Relaxed point defects in CaPo (Fm-3m)

Each is one defect in a periodic cell, named by the atoms that it adds and removes. Nearby atoms may have rearranged, and its site needn't be the most stable one. Unless it was free, the lattice is the bulk crystal's, which may come from another functional.

One interstitial H atom (Ca64HPo64, charge +1), loosely relaxed in r2SCAN:
129
Lattice="-13.0776 0 13.0776 0 13.0776 13.0776 -13.0776 13.0776 0" pbc="T T T"
Ca -9.804 9.803 -0.002
Po -3.328 3.27 3.271
Ca -9.806 6.53 3.274
Po -6.54 6.537 3.264
Ca -13.081 9.803 3.276
Po -9.806 9.781 3.273
Ca -9.803 12.979 3.276
Po -13.066 13.096 3.278
Ca -0.169 3.271 3.362
Po -6.554 3.269 6.525
Ca -3.305 3.269 6.549
Po -9.815 6.538 6.54
Ca -6.547 6.54 6.533
Po -3.276 6.537 6.534
Po -13.081 9.804 6.543
Ca -9.813 9.802 6.548
Po -6.545 9.809 6.533
Ca -3.275 9.809 6.54
Po -16.353 13.079 6.535
Po -9.818 13.095 6.535
Ca -6.545 13.069 6.534
Ca -0.014 6.554 6.553
Ca -13.091 13.064 6.554
Po -13.107 16.347 6.57
Ca -9.887 16.346 6.691
Po -9.808 3.27 9.752
Ca -6.53 3.269 9.774
Ca -16.352 6.545 9.805
Po -13.08 6.529 9.819
Po -6.545 6.537 9.803
Ca -3.274 6.542 9.805
Ca -9.81 6.551 9.802
Po -16.349 9.807 9.807
Ca -13.083 9.809 9.813
Po -9.811 9.809 9.812
Ca -6.54 9.809 9.804
Po -3.272 9.809 9.807
Ca -0.005 9.808 9.813
Po -19.622 13.079 9.804
Ca -16.351 13.075 9.806
Po -13.08 13.079 9.816
Ca -9.813 13.069 9.824
Po -6.544 13.085 9.801
Ca -3.274 13.071 9.806
Po -16.351 16.347 9.805
Ca -13.095 16.347 9.841
Po -13.08 19.616 9.815
Ca -9.814 19.626 9.822
Po -9.816 16.347 9.862
Ca -9.718 3.271 12.912
Po -19.587 16.347 13.049
Po -16.338 6.529 13.078
Po -9.803 6.523 13.089
Ca -13.075 6.568 13.082
Ca -6.527 6.553 13.064
Po -19.614 9.804 13.075
Ca -16.344 9.808 13.074
Po -13.073 9.813 13.084
Ca -9.804 9.816 13.076
Po -6.537 9.812 13.075
Ca -3.267 9.809 13.074
Po -22.879 13.096 13.091
Ca -19.603 13.063 13.065
Po -16.342 13.079 13.077
Ca -13.072 13.08 13.085
Po -9.805 13.081 13.086
Ca -6.538 13.079 13.075
Po -3.26 13.088 13.078
Ca -16.316 16.347 13.061
Po -13.066 16.348 13.09
Ca -9.805 16.348 13.107
Po -6.541 16.347 13.066
Ca -3.293 16.347 13.085
Po -16.343 19.616 13.077
Ca -13.073 19.617 13.084
Po -9.806 19.616 13.084
Ca -6.539 19.615 13.073
Po -13.072 22.883 13.085
Ca -13.074 26.128 13.084
Po -12.994 3.269 13.164
H -24.227 16.336 15.009
Ca -16.355 6.551 16.346
Ca -19.609 9.802 16.344
Po -16.345 9.809 16.345
Ca -6.532 9.813 16.344
Po -19.622 13.094 16.338
Ca -16.332 13.068 16.344
Po -6.539 13.078 16.343
Ca -19.464 16.345 16.269
Po -16.294 16.347 16.341
Ca -6.565 16.347 16.338
Po -22.913 16.35 16.321
Po -19.625 19.598 16.337
Ca -16.334 19.626 16.343
Po -16.345 22.885 16.346
Ca -16.354 26.143 16.347
Po -13.068 6.523 16.355
Ca -9.807 6.64 16.35
Ca -13.081 9.816 16.353
Po -9.807 9.838 16.35
Po -13.071 13.08 16.353
Ca -9.804 13.09 16.353
Ca -13.049 16.348 16.352
Po -9.806 16.349 16.351
Po -13.072 19.616 16.352
Po -19.698 16.347 19.535
Po -13.081 9.813 19.62
Ca -9.813 9.814 19.625
Po -16.356 13.085 19.613
Ca -13.082 13.08 19.62
Po -9.814 13.079 19.618
Ca -6.546 13.076 19.611
Ca -16.363 16.347 19.61
Po -13.091 16.347 19.616
Ca -9.819 16.347 19.592
Po -22.897 19.598 19.61
Ca -19.624 19.625 19.61
Po -16.357 19.609 19.612
Ca -13.083 19.615 19.618
Po -19.623 22.884 19.611
Ca -16.353 22.885 19.617
Po -13.079 13.088 22.898
Ca -19.624 16.347 22.871
Po -16.342 16.347 22.892
Ca -13.072 16.347 22.865
Po -19.622 19.609 22.877
Po -22.889 22.885 22.889
Ca -19.617 22.885 22.881
Ca -22.887 26.144 22.881

One interstitial H atom (Ca64HPo64, charge -1), relaxed in r2SCAN:
129
Lattice="-13.0776 0 13.0776 0 13.0776 13.0776 -13.0776 13.0776 0" pbc="T T T"
Po -3.301 3.273 3.266
Ca -0.067 3.268 3.274
Po -6.528 6.557 3.281
Po -9.809 9.785 3.268
Ca -9.814 13.02 3.274
Po -13.096 13.064 3.273
Po -6.543 3.273 6.508
Ca -3.268 3.272 6.541
Po -9.809 6.54 6.511
Po -3.266 6.542 6.543
Po -13.079 9.809 6.539
Ca -9.809 9.814 6.543
Po -6.539 9.818 6.544
Ca -3.272 9.809 6.536
Po -16.349 13.079 6.537
Ca -13.078 13.081 6.538
Ca -9.816 3.266 6.579
Ca -6.536 6.547 6.573
Po -9.812 13.065 6.556
Po -13.095 16.346 6.556
Ca -9.812 16.347 6.603
Ca -6.535 3.269 9.742
Ca -9.809 6.543 9.748
Ca -13.054 3.277 9.833
Po -13.092 6.543 9.794
Ca -3.29 6.535 9.826
Po -16.347 9.809 9.807
Ca -13.075 9.809 9.811
Po -9.811 9.826 9.795
Ca -6.544 9.789 9.828
Po -3.27 9.809 9.807
Ca -22.879 13.103 9.831
Po -19.613 13.064 9.79
Ca -16.348 13.081 9.808
Po -13.076 13.08 9.81
Ca -9.805 13.078 9.808
Po -6.536 13.073 9.799
Po -16.331 16.346 9.792
Ca -13.079 16.352 9.807
Po -9.805 16.353 9.838
Po -13.085 19.622 9.801
Po -9.795 3.283 9.866
Po -6.549 6.529 9.862
Po -9.963 6.701 12.923
Po -19.459 16.197 12.918
Ca -16.307 3.267 13.071
Po -13.021 3.283 13.092
Po -16.375 6.541 13.077
Ca -13.138 6.543 13.077
Po -19.618 9.785 13.077
Ca -16.343 9.815 13.077
Po -13.091 9.826 13.075
Po -6.549 9.757 13.085
Ca -3.291 9.789 13.081
Ca -22.891 9.853 13.072
Ca -9.808 9.876 13.078
Ca -19.613 13.021 13.073
Ca -6.532 13.044 13.07
Ca -26.133 13.103 13.085
Po -22.873 13.142 13.091
Po -16.33 13.066 13.074
Ca -13.079 13.078 13.081
Po -9.805 13.112 13.081
Po -3.262 13.074 13.074
Ca -16.282 16.348 13.074
Po -6.523 16.337 13.061
Po -13.048 16.353 13.081
Ca -9.786 16.374 13.1
Po -16.405 19.608 13.084
Ca -13.116 19.627 13.071
Po -9.823 19.638 13.063
Ca -6.559 19.602 13.093
Po -13.085 22.897 13.075
Ca -22.661 16.576 13.303
Ca -19.842 19.395 13.296
H -21.257 17.957 14.707
Ca -19.848 16.574 16.117
Ca -22.667 19.393 16.121
Po -13.024 6.529 16.337
Po -16.343 9.817 16.347
Ca -13.059 9.788 16.342
Po -9.801 9.757 16.337
Ca -6.542 9.872 16.344
Po -19.631 13.139 16.333
Ca -16.371 13.101 16.34
Po -6.543 13.108 16.343
Ca -3.27 13.075 16.344
Po -16.406 16.359 16.333
Ca -6.562 16.37 16.325
Ca -16.293 19.617 16.344
Po -13.055 19.617 16.345
Ca -9.793 19.601 16.327
Po -16.337 22.9 16.347
Ca -13.085 22.89 16.345
Ca -16.313 6.547 16.35
Ca -19.613 9.85 16.351
Ca -9.817 13.044 16.355
Po -13.087 13.073 16.351
Ca -13.119 16.344 16.354
Po -9.826 16.336 16.364
Po -23.047 16.196 16.505
Po -19.469 19.776 16.494
Ca -13.06 6.534 19.595
Po -13.079 9.809 19.616
Ca -9.805 9.789 19.595
Ca -19.624 13.101 19.593
Po -16.35 13.08 19.614
Ca -13.079 13.079 19.618
Po -9.812 13.073 19.625
Ca -6.543 13.075 19.616
Po -13.087 16.347 19.625
Po -19.631 16.359 19.557
Ca -16.372 16.353 19.591
Po -22.879 19.607 19.558
Po -16.337 19.619 19.627
Ca -13.084 19.616 19.619
Po -19.616 22.9 19.626
Ca -16.351 22.885 19.612
Ca -19.619 19.618 19.67
Ca -19.61 16.344 22.844
Ca -22.892 19.626 22.847
Ca -13.078 9.811 22.886
Ca -16.346 13.08 22.884
Po -13.076 13.081 22.888
Po -16.339 16.347 22.876
Po -19.619 19.618 22.908
Ca -16.345 19.616 22.879
Po -22.888 22.897 22.879
Ca -19.618 22.891 22.879

One interstitial H atom (Ca64HPo64, atomic moments summing to 0.5 μB), relaxed in r2SCAN:
129
Lattice="-13.0776 0 13.0776 0 13.0776 13.0776 -13.0776 13.0776 0" pbc="T T T"
Ca -6.548 6.546 0
Ca -6.518 3.273 3.273
Po -3.243 3.267 3.26
Po -6.535 6.543 3.269
Ca -9.805 6.555 3.273
Po -9.809 9.826 3.269
Po -13.104 13.042 3.297
Ca -6.54 0.002 6.538
Po -6.537 3.272 6.542
Ca -3.262 3.27 6.528
Ca -13.077 6.546 6.53
Po -9.809 6.543 6.543
Ca -6.539 6.542 6.539
Po -3.27 6.542 6.537
Ca -16.348 9.809 6.538
Po -13.079 9.811 6.537
Ca -9.81 9.815 6.536
Po -6.54 9.811 6.538
Ca -3.271 9.81 6.538
Po -16.35 13.078 6.541
Po -9.813 13.084 6.533
Po -13.072 16.346 6.51
Ca -9.805 3.273 6.561
Ca -13.082 13.083 6.552
Ca -9.814 16.35 6.594
Po -9.819 3.267 9.835
Ca -6.55 3.27 9.816
Po -13.081 6.543 9.8
Ca -9.81 6.532 9.818
Po -6.541 6.542 9.808
Ca -3.273 6.542 9.805
Ca -19.618 9.809 9.807
Po -16.347 9.809 9.808
Ca -13.078 9.814 9.802
Po -9.809 9.806 9.809
Ca -6.54 9.81 9.807
Po -3.27 9.811 9.808
Po -19.615 13.077 9.805
Ca -16.348 13.081 9.807
Po -13.078 13.083 9.809
Ca -9.809 13.076 9.807
Po -6.539 13.08 9.807
Ca -3.266 13.08 9.812
Po -9.811 16.349 9.83
Po -16.353 16.351 9.802
Ca -13.084 16.353 9.782
Po -13.081 19.623 9.8
Ca -9.812 19.623 9.812
Po -13.175 3.339 12.98
Po -16.355 6.543 13.075
Po -9.823 6.526 13.089
Ca -6.552 6.532 13.078
Ca -13.083 6.598 13.072
Po -19.618 9.811 13.076
Ca -16.353 9.814 13.077
Po -13.082 9.834 13.074
Ca -9.81 9.805 13.077
Po -6.541 9.806 13.077
Ca -3.268 9.817 13.078
Po -22.859 13.043 13.052
Ca -26.118 13.126 13.115
Ca -19.604 13.083 13.074
Po -16.346 13.083 13.077
Ca -13.078 13.1 13.077
Po -9.811 13.079 13.078
Ca -6.537 13.075 13.076
Po -3.26 13.087 13.081
Po -19.645 16.346 13.084
Ca -9.835 16.347 13.096
Ca -3.345 16.348 13.084
Ca -16.374 16.353 13.071
Po -13.096 16.363 13.06
Po -6.571 16.35 13.076
Po -16.355 19.623 13.074
Ca -13.086 19.638 13.069
Po -9.816 19.616 13.081
Po -13.079 22.91 13.076
Ca -9.811 22.87 13.078
Ca -22.962 16.3 13.156
H -24.602 15.307 14.633
Ca -16.338 6.532 16.345
Po -13.067 6.526 16.332
Ca -19.619 9.815 16.345
Po -16.346 9.806 16.346
Ca -13.078 9.805 16.346
Po -9.807 9.826 16.348
Ca -6.536 9.812 16.346
Ca -22.914 13.117 16.32
Po -19.622 13.083 16.343
Ca -16.349 13.075 16.347
Po -13.077 13.079 16.344
Ca -9.81 13.094 16.346
Po -6.543 13.082 16.346
Ca -3.283 13.081 16.35
Ca -26.077 16.299 16.271
Po -16.326 16.349 16.345
Ca -13.06 16.348 16.321
Ca -19.561 16.35 16.341
Po -19.61 19.623 16.346
Ca -16.343 19.623 16.343
Po -13.074 19.616 16.339
Po -16.347 22.889 16.347
Ca -13.077 22.87 16.344
Ca -9.803 6.58 16.352
Po -22.805 16.4 16.428
Po -9.797 16.358 16.36
Ca -13.078 6.533 19.603
Po -13.079 9.806 19.614
Ca -9.81 9.813 19.62
Ca -19.622 13.081 19.611
Po -16.349 13.081 19.617
Ca -13.079 13.075 19.618
Po -9.81 13.082 19.613
Po -19.615 16.348 19.618
Ca -16.352 16.348 19.616
Po -13.08 16.35 19.585
Po -22.887 19.623 19.623
Ca -19.619 19.617 19.615
Po -16.347 19.615 19.614
Po -19.618 22.886 19.615
Ca -13.072 16.348 22.811
Ca -13.078 9.817 22.887
Po -13.075 13.087 22.896
Ca -9.806 13.081 22.872
Ca -19.617 16.348 22.881
Po -16.349 16.348 22.885
Po -19.619 19.615 22.886
Ca -16.35 19.618 22.884
Po -22.886 22.888 22.886
